Relaxed surfaces of NbCo2B4 (Immm)

Miller indices refer to the conventional cell with roughly a = 3.0 Å, b = 3.1 Å, c = 12.6 Å. A slab's termination, or an adsorbate's site, needn't be the most stable one. Unless it was free, the lattice is the bulk crystal's, which may come from another functional.

A (112) slab (16 B, 8 Co and 4 Nb atoms), relaxed in RPBE:
28
Lattice="4.3944 0 0 -0.0697 6.6413 0 0 0 21.8146" pbc="T T F"
B 1.176 1.376 7.542
B -0.019 4.978 7.507
B 0.038 0.067 7.755
Co 3.228 1.754 7.77
Nb 2.167 5.844 7.808
Co 1.061 3.292 8.141
B 3.319 3.757 8.145
B 3.422 0.67 9.422
Co 1.17 1.094 9.6
B 2.267 4.277 9.552
Nb 0.065 5.19 9.887
B 2.261 6.063 10.141
Co 3.41 2.623 10.176
B 1.179 3.036 10.287
B 1.227 6.616 11.528
Co 3.46 0.388 11.639
B 0.145 3.588 11.674
Nb 2.341 4.462 11.927
Co 1.306 1.916 12.214
B 0.14 5.374 12.262
B 3.449 2.341 12.392
B 3.482 5.894 13.67
Co 1.345 6.36 13.674
Co 3.642 1.256 14.045
Nb 0.239 3.807 14.007
B 2.438 2.944 14.06
B 1.3 1.634 14.273
B 2.425 4.674 14.307

A (112) slab with H added as an adsorbate (32 B, 16 Co, 1 H and 8 Nb atoms), relaxed in RPBE with the first 28 atoms held:
57
Lattice="4.3247 6.6413 0 -4.464 6.6413 0 0 0 21.8146" pbc="T T F"
B -0.019 4.978 6.257
B -3.288 8.018 6.292
B 1.107 8.018 6.292
B -0.088 11.62 6.257
B 0.038 0.067 6.505
Co -1.166 1.754 6.52
B -0.032 6.708 6.505
Co -1.236 8.396 6.52
Nb -2.228 5.844 6.558
Nb 2.167 5.844 6.558
Co 1.061 3.292 6.891
B -1.076 3.757 6.895
Co 0.991 9.933 6.891
B -1.145 10.399 6.895
B -1.043 7.311 8.172
B 3.352 7.311 8.172
B -2.128 4.277 8.302
B 2.267 4.277 8.302
Co -3.294 7.736 8.35
Co 1.1 7.736 8.35
Nb 0.065 5.19 8.637
Nb -0.004 11.831 8.637
Co -0.985 2.623 8.926
B -2.133 6.063 8.891
B 2.261 6.063 8.891
Co -1.054 9.264 8.926
B 1.179 3.036 9.037
B 1.11 9.677 9.037
B -3.169 6.615 10.277
B 1.225 6.616 10.274
B 0.144 3.586 10.425
Co -1.006 7.032 10.383
Co 3.388 7.029 10.399
B 0.074 10.23 10.421
Nb -2.052 4.458 10.675
Nb 2.337 4.458 10.677
B 0.136 5.375 11.005
Co -3.173 8.553 10.982
Co 1.233 8.559 10.958
B 0.068 12.011 11.007
B -1.013 8.979 11.143
B -0.935 2.336 11.156
B -0.905 5.884 12.42
B 3.472 5.885 12.402
Co -3.045 6.345 12.418
Co 1.335 6.355 12.423
B -1.976 2.94 12.747
Co -0.798 1.236 12.847
Nb 0.24 3.808 12.756
Co -0.825 7.886 12.809
B -2.011 9.588 12.752
Nb 0.174 10.448 12.752
B 2.426 4.669 13.049
B -3.087 8.255 13.049
B 1.229 8.269 13.026
B -1.968 4.665 13.053
H 0.355 1.921 13.905

A (112) slab with H added as an adsorbate (32 B, 16 Co, 1 H and 8 Nb atoms), relaxed in RPBE with the first 28 atoms held:
57
Lattice="4.3247 6.6413 0 -4.464 6.6413 0 0 0 21.8146" pbc="T T F"
B -0.019 4.978 6.257
B -3.288 8.018 6.292
B 1.107 8.018 6.292
B -0.088 11.62 6.257
B 0.038 0.067 6.505
Co -1.166 1.754 6.52
B -0.032 6.708 6.505
Co -1.236 8.396 6.52
Nb -2.228 5.844 6.558
Nb 2.167 5.844 6.558
Co 1.061 3.292 6.891
B -1.076 3.757 6.895
Co 0.991 9.933 6.891
B -1.145 10.399 6.895
B -1.043 7.311 8.172
B 3.352 7.311 8.172
B -2.128 4.277 8.302
B 2.267 4.277 8.302
Co -3.294 7.736 8.35
Co 1.1 7.736 8.35
Nb 0.065 5.19 8.637
Nb -0.004 11.831 8.637
Co -0.985 2.623 8.926
B -2.133 6.063 8.891
B 2.261 6.063 8.891
Co -1.054 9.264 8.926
B 1.179 3.036 9.037
B 1.11 9.677 9.037
B -3.17 6.616 10.272
B 1.225 6.615 10.276
B 0.144 3.592 10.425
Co -1 7.032 10.385
Co 3.397 7.031 10.38
B 0.078 10.225 10.424
Nb -2.054 4.462 10.679
Nb 2.338 4.467 10.696
B 0.141 5.373 11.012
Co -3.158 8.562 10.95
Co 1.248 8.553 10.955
B 0.071 12.009 11.006
B -0.952 2.336 11.124
B -1.02 8.987 11.142
B -0.926 5.898 12.397
B 3.509 5.901 12.396
Co -3.054 6.361 12.418
Co 1.329 6.392 12.425
Co -0.742 1.264 12.782
B -1.954 2.947 12.821
Nb 0.224 3.79 12.753
Co -0.837 7.895 12.794
B -2.027 9.571 12.755
Nb 0.183 10.443 12.758
B -3.153 8.268 13.016
B 1.216 8.293 13.017
B -1.97 4.678 13.059
B 2.461 4.671 13.085
H 1.509 5.163 13.84

A (112) slab with H added as an adsorbate (32 B, 16 Co, 1 H and 8 Nb atoms), relaxed in RPBE with the first 28 atoms held:
57
Lattice="4.3247 6.6413 0 -4.464 6.6413 0 0 0 21.8146" pbc="T T F"
B -0.019 4.978 6.257
B -3.288 8.018 6.292
B 1.107 8.018 6.292
B -0.088 11.62 6.257
B 0.038 0.067 6.505
Co -1.166 1.754 6.52
B -0.032 6.708 6.505
Co -1.236 8.396 6.52
Nb -2.228 5.844 6.558
Nb 2.167 5.844 6.558
Co 1.061 3.292 6.891
B -1.076 3.757 6.895
Co 0.991 9.933 6.891
B -1.145 10.399 6.895
B -1.043 7.311 8.172
B 3.352 7.311 8.172
B -2.128 4.277 8.302
B 2.267 4.277 8.302
Co -3.294 7.736 8.35
Co 1.1 7.736 8.35
Nb 0.065 5.19 8.637
Nb -0.004 11.831 8.637
Co -0.985 2.623 8.926
B -2.133 6.063 8.891
B 2.261 6.063 8.891
Co -1.054 9.264 8.926
B 1.179 3.036 9.037
B 1.11 9.677 9.037
B -3.172 6.622 10.27
B 1.226 6.616 10.272
B 0.146 3.587 10.424
Co -1.004 7.03 10.385
Co 3.398 7.026 10.381
B 0.078 10.233 10.424
Nb -2.059 4.476 10.689
Nb 2.339 4.457 10.676
Co 1.247 8.56 10.944
B 0.141 5.369 11.002
Co -3.159 8.545 10.986
B 0.072 12.019 11.022
B -0.951 2.343 11.123
B -1.013 8.982 11.136
B -0.888 5.894 12.406
B 3.453 5.886 12.396
Co 1.336 6.355 12.416
Co -3.063 6.367 12.454
Co -0.815 1.269 12.771
B -1.969 2.962 12.827
Nb 0.232 3.807 12.759
Co -0.778 7.901 12.78
B -2.029 9.577 12.81
Nb 0.168 10.44 12.75
B 1.245 8.278 13.015
B -1.956 4.68 13.053
B 2.416 4.666 13.057
B -3.187 8.29 13.063
H -3.095 7.22 13.867

A (112) slab with OH added as an adsorbate (32 B, 16 Co, 1 H, 8 Nb and 1 O atoms), relaxed in RPBE with the first 28 atoms held:
58
Lattice="4.3247 6.6413 0 -4.464 6.6413 0 0 0 21.8146" pbc="T T F"
B -0.019 4.978 6.257
B -3.288 8.018 6.292
B 1.107 8.018 6.292
B -0.088 11.62 6.257
B 0.038 0.067 6.505
Co -1.166 1.754 6.52
B -0.032 6.708 6.505
Co -1.236 8.396 6.52
Nb -2.228 5.844 6.558
Nb 2.167 5.844 6.558
Co 1.061 3.292 6.891
B -1.076 3.757 6.895
Co 0.991 9.933 6.891
B -1.145 10.399 6.895
B -1.043 7.311 8.172
B 3.352 7.311 8.172
B -2.128 4.277 8.302
B 2.267 4.277 8.302
Co -3.294 7.736 8.35
Co 1.1 7.736 8.35
Nb 0.065 5.19 8.637
Nb -0.004 11.831 8.637
Co -0.985 2.623 8.926
B -2.133 6.063 8.891
B 2.261 6.063 8.891
Co -1.054 9.264 8.926
B 1.179 3.036 9.037
B 1.11 9.677 9.037
B -3.175 6.611 10.279
B 1.219 6.624 10.252
B 0.143 3.589 10.423
Co -0.991 7.027 10.383
Co 3.387 7.026 10.389
B 0.079 10.237 10.416
Nb -2.047 4.465 10.685
Nb 2.338 4.457 10.707
Co 1.252 8.586 10.92
B 0.148 5.362 11.01
Co -3.163 8.56 10.95
B 0.061 12.013 11.032
B -0.953 2.338 11.122
B -1.005 8.988 11.139
Co 1.399 6.419 12.301
B -0.892 5.89 12.415
Co -3.028 6.36 12.421
B 3.491 5.88 12.455
B -1.991 9.519 12.649
Co -0.729 1.263 12.788
B -1.927 2.952 12.803
Nb 0.244 3.783 12.789
Co -0.758 7.87 12.785
Nb 0.206 10.432 12.752
B -3.142 8.262 13.017
B 1.268 8.281 13.007
B -1.944 4.68 13.07
B 2.483 4.625 13.218
O 1.606 4.644 14.439
H 1.392 5.563 14.698

A (112) slab with OH added as an adsorbate (32 B, 16 Co, 1 H, 8 Nb and 1 O atoms), relaxed in RPBE with the first 28 atoms held:
58
Lattice="4.3247 6.6413 0 -4.464 6.6413 0 0 0 21.8146" pbc="T T F"
B -0.019 4.978 6.257
B -3.288 8.018 6.292
B 1.107 8.018 6.292
B -0.088 11.62 6.257
B 0.038 0.067 6.505
Co -1.166 1.754 6.52
B -0.032 6.708 6.505
Co -1.236 8.396 6.52
Nb -2.228 5.844 6.558
Nb 2.167 5.844 6.558
Co 1.061 3.292 6.891
B -1.076 3.757 6.895
Co 0.991 9.933 6.891
B -1.145 10.399 6.895
B -1.043 7.311 8.172
B 3.352 7.311 8.172
B -2.128 4.277 8.302
B 2.267 4.277 8.302
Co -3.294 7.736 8.35
Co 1.1 7.736 8.35
Nb 0.065 5.19 8.637
Nb -0.004 11.831 8.637
Co -0.985 2.623 8.926
B -2.133 6.063 8.891
B 2.261 6.063 8.891
Co -1.054 9.264 8.926
B 1.179 3.036 9.037
B 1.11 9.677 9.037
B -3.173 6.609 10.276
B 1.225 6.624 10.275
B 0.146 3.59 10.42
Co -1.006 7.033 10.379
Co 3.403 7.026 10.384
B 0.076 10.234 10.429
Nb -2.048 4.466 10.667
Nb 2.36 4.46 10.686
B 0.142 5.373 11
Co -3.15 8.562 10.956
Co 1.203 8.569 11
B 0.07 11.99 11.038
B -0.956 2.348 11.142
B -1.013 8.995 11.134
B -0.9 5.906 12.402
B 3.479 5.886 12.415
Co -3.045 6.348 12.406
Co 1.339 6.366 12.413
B -1.971 2.948 12.721
Nb 0.237 3.81 12.744
B -2.033 9.577 12.707
Co -0.76 1.25 12.791
Co -0.799 7.911 12.761
B -1.948 4.687 13.024
B 2.376 4.687 13.034
B -3.172 8.269 13.013
B 1.238 8.272 13.031
Nb 0.164 10.497 13.151
O 0.085 10.625 15.066
H -0.565 11.086 15.616

A (001) slab (12 B, 6 Co and 3 Nb atoms), relaxed in r2SCAN:
21
Lattice="3.0322 0 0 0 3.1202 0 0 0 31.8102" pbc="T T F"
Co 1.516 0 7.472
B 0 1.56 7.782
B 1.516 1.56 8.729
Nb 0 0 9.702
B 1.516 1.56 10.65
B 0 1.56 11.59
Co 1.516 0 12.025
Co 0 1.56 13.591
B 1.516 0 14.014
B 0 0 14.96
Nb 1.516 1.56 15.905
B 0 0 16.85
B 1.516 0 17.796
Co 0 1.56 18.22
Co 1.516 0 19.785
B 0 1.56 20.221
B 1.516 1.56 21.16
Nb 0 0 22.108
B 1.516 1.56 23.081
B 0 1.56 24.028
Co 1.516 0 24.338

A (112) slab (20 B, 10 Co and 5 Nb atoms), relaxed in r2SCAN:
35
Lattice="4.3509 0 0 -0.0622 6.5699 0 0 0 23.7885" pbc="T T F"
B 1.175 1.386 7.54
B -0.008 4.927 7.498
B 0.039 0.085 7.782
Co 3.203 1.751 7.762
Nb 2.151 5.789 7.799
Co 1.056 3.262 8.124
B 3.291 3.712 8.127
B 3.385 0.673 9.398
B 2.239 4.224 9.522
Co 1.142 1.084 9.577
Nb 0.065 5.132 9.855
Co 3.356 2.581 10.144
B 2.232 6.011 10.118
B 1.17 2.982 10.244
B 1.195 6.551 11.493
Co 3.415 0.377 11.627
B 0.124 3.522 11.592
Nb 2.3 4.411 11.894
Co 1.248 1.875 12.162
B 0.125 5.3 12.197
B 3.405 2.271 12.295
B 3.429 5.84 13.544
Co 1.244 6.241 13.645
B 2.368 2.81 13.671
Nb 0.184 3.689 13.934
Co 3.52 1.168 14.212
B 2.36 4.598 14.266
B 1.277 1.578 14.391
B 1.309 5.109 15.661
Co 3.544 5.559 15.665
Co 1.459 0.5 16.026
B 0.272 2.166 16.007
Nb 2.449 3.033 15.989
B 3.487 0.866 16.248
B 0.257 3.894 16.291

A (110) slab (40 B, 20 Co and 10 Nb atoms), relaxed in r2SCAN:
70
Lattice="4.3509 0 0 0 12.3992 0 0 0 25.6527" pbc="T T F"
Nb 4.313 0 7.527
B 2.154 0.857 7.476
B 2.154 11.542 7.476
B 1.1 1.837 8.426
B 1.1 10.563 8.426
Co 3.23 2.253 8.572
B 3.371 4.205 8.598
B 3.371 8.194 8.598
Co 3.23 10.146 8.572
Co 1.02 3.79 8.693
Co 1.02 8.609 8.693
B 2.23 5.299 9.292
B 2.23 7.1 9.292
Nb 0.043 6.2 9.455
B 0.053 0.935 9.629
B 0.053 11.464 9.629
Nb 2.216 0 9.684
B 1.214 4.314 10.586
B 1.214 8.086 10.586
B 3.336 1.874 10.713
Co 1.169 2.286 10.742
Co 3.309 3.865 10.654
Co 3.309 8.535 10.654
Co 1.169 10.113 10.742
B 3.336 10.525 10.713
B 0.124 5.263 11.64
Nb 2.314 6.2 11.634
B 0.124 7.136 11.64
Nb 0.115 0 11.827
B 2.289 0.936 11.831
B 2.289 11.464 11.831
Co 1.237 3.898 12.786
B 3.439 4.311 12.77
B 3.439 8.088 12.77
Co 1.237 8.502 12.786
B 1.223 1.888 12.882
Co 3.425 2.302 12.867
Co 3.425 10.097 12.867
B 1.223 10.511 12.882
B 2.373 5.264 13.822
Nb 0.196 6.2 13.825
B 2.373 7.135 13.822
Nb 2.348 0 14.019
B 0.188 0.936 14.012
B 0.188 11.463 14.012
Co 3.494 3.914 14.911
B 1.326 4.326 14.94
B 1.326 8.073 14.94
Co 3.494 8.485 14.911
Co 1.354 2.335 14.998
Co 1.354 10.064 14.998
B 3.448 1.886 15.067
B 3.448 10.513 15.067
B 0.258 5.265 16.024
Nb 2.446 6.2 15.968
B 0.258 7.135 16.024
Nb 0.268 0 16.198
B 2.432 0.901 16.361
B 2.432 11.499 16.361
Co 3.642 2.41 16.959
Co 3.642 9.99 16.959
B 1.291 1.994 17.055
Co 1.432 3.946 17.081
Co 1.432 8.453 17.081
B 1.291 10.405 17.055
B 3.562 4.363 17.227
B 3.562 8.036 17.227
Nb 0.35 6.2 18.126
B 2.508 5.343 18.177
B 2.508 7.057 18.177

A (015) slab (24 B, 12 Co and 6 Nb atoms), relaxed in r2SCAN:
42
Lattice="3.0322 0 0 1.5161 9.9641 0 0 0 25.5054" pbc="T T F"
B 3.032 7.378 7.538
B 1.516 3.076 7.744
Co 1.516 1.067 7.898
Nb 3.032 4.855 7.906
B 1.516 6.661 7.911
B 3.032 2.411 8.131
Co 1.516 8.697 8.063
B 3.032 9.734 9.335
B 1.516 5.531 9.579
Co 1.516 3.51 9.755
Nb 3.032 7.31 9.87
Co 3.032 1.261 9.98
B 1.516 9.13 10.075
B 3.032 4.916 10.32
B 1.516 2.206 11.261
Co 1.516 5.879 11.646
B 1.516 7.962 11.555
Nb 3.032 9.778 11.783
Co 3.032 3.691 11.924
B 3.032 1.622 12.013
B 3.032 7.37 12.292
B 1.516 4.65 13.214
B 3.032 0.434 13.493
Co 1.516 8.329 13.582
Nb 1.516 2.243 13.723
Co 3.032 6.141 13.859
B 3.032 4.059 13.95
B 3.032 9.814 14.244
B 1.516 7.104 15.186
B 3.032 2.89 15.43
Co 3.032 0.795 15.525
Nb 1.516 4.71 15.636
Co 3.032 8.511 15.75
B 3.032 6.489 15.926
B 1.516 2.286 16.17
Co 3.032 3.324 17.442
B 1.516 9.609 17.375
Co 1.516 0.989 17.607
B 3.032 5.359 17.595
Nb 1.516 7.165 17.6
B 3.032 8.945 17.761
B 1.516 4.643 17.967
